Relaxed structures: F-43m TbNiSb(110) on Fm-3m Mg2Si(110)

1 cell of TbNiSb(110) on 1 of Mg2Si(110), with [1-10] along [1-10]; the film is strained by +0.1% and +0.1% in the plane and +0.0% along its normal. The learned potential PET-MAD placed the film on the substrate, for up to three pairs of terminations. DFT then relaxed up to 6 Å on each side of the interface, with the rest of the substrate held and the rest of the film rigid, and the same atoms of each slab alone.

The interface (20 Mg, 10 Ni, 10 Sb, 10 Si and 10 Tb atoms), relaxed in r2SCAN+rVV10:
60
Lattice="4.4702 0 0 0 6.3218 0 0 0 56" pbc="T T F"
Si 2.233 3.16 6.685
Mg 4.47 1.705 6.8
Mg 4.47 4.61 6.806
Si 0.001 0.001 8.902
Mg 2.236 1.607 8.923
Mg 2.237 4.716 8.924
Mg 0 1.58 11.176
Si 2.235 3.161 11.176
Mg 0 4.741 11.176
Si 0 0 13.411
Mg 2.235 1.58 13.411
Mg 2.235 4.741 13.411
Mg 0 1.58 15.646
Si 2.235 3.161 15.646
Mg 0 4.741 15.646
Si 0 0 17.881
Mg 2.235 1.58 17.881
Mg 2.235 4.741 17.881
Mg 0 1.58 20.116
Si 2.235 3.161 20.116
Mg 0 4.741 20.116
Mg 2.235 1.574 22.337
Mg 2.235 4.748 22.338
Si 0 0.003 22.355
Si 2.235 3.158 24.544
Mg 0 1.573 24.622
Mg 0 4.787 24.613
Mg 2.235 1.544 26.701
Mg 2.234 4.658 26.706
Si 4.47 6.303 27.009
Ni 0.002 1.718 28.536
Sb 2.237 3.053 29.157
Tb 2.238 6.243 29.356
Tb 0.003 2.715 31.353
Ni 2.238 4.371 31.475
Sb 0.003 5.874 31.546
Ni 0.003 1.205 33.673
Sb 2.238 2.765 33.65
Tb 2.238 5.932 33.72
Tb 0.003 2.758 35.914
Ni 2.238 4.338 35.914
Sb 0.003 5.918 35.914
Ni 0.003 1.177 38.148
Sb 2.238 2.758 38.148
Tb 2.238 5.918 38.148
Tb 0.003 2.758 40.382
Ni 2.238 4.338 40.382
Sb 0.003 5.918 40.382
Ni 0.003 1.177 42.616
Sb 2.238 2.758 42.616
Tb 2.238 5.918 42.616
Tb 0.003 2.758 44.85
Ni 2.238 4.338 44.85
Sb 0.003 5.918 44.85
Ni 0.004 1.201 47.08
Sb 2.236 2.748 47.095
Tb 2.239 5.928 47.074
Ni 2.237 4.404 49.131
Tb 0 2.718 49.322
Sb 0.004 5.86 49.378

The strained slab of F-43m TbNiSb(110) alone (10 Ni, 10 Sb and 10 Tb atoms), relaxed in r2SCAN+rVV10:
30
Lattice="4.4702 0 0 0 6.3218 0 0 0 33.6" pbc="T T F"
Sb 2.24 2.752 6.686
Tb 2.24 5.934 6.764
Ni 0.005 1.235 6.979
Tb 0.005 2.797 8.981
Ni 2.24 4.445 8.977
Sb 0.005 5.934 8.968
Ni 0.005 1.207 11.225
Sb 2.24 2.8 11.215
Tb 2.24 5.967 11.209
Tb 0.005 2.794 13.44
Ni 2.24 4.375 13.44
Sb 0.005 5.955 13.44
Ni 0.005 1.214 15.674
Sb 2.24 2.794 15.674
Tb 2.24 5.955 15.674
Tb 0.005 2.794 17.908
Ni 2.24 4.375 17.908
Sb 0.005 5.955 17.908
Ni 0.005 1.214 20.142
Sb 2.24 2.794 20.142
Tb 2.24 5.955 20.142
Tb 0.005 2.794 22.376
Ni 2.24 4.375 22.376
Sb 0.005 5.955 22.376
Ni 0.006 1.237 24.606
Sb 2.238 2.784 24.621
Tb 2.241 5.965 24.6
Ni 2.239 4.441 26.657
Tb 0.002 2.755 26.848
Sb 0.006 5.897 26.904
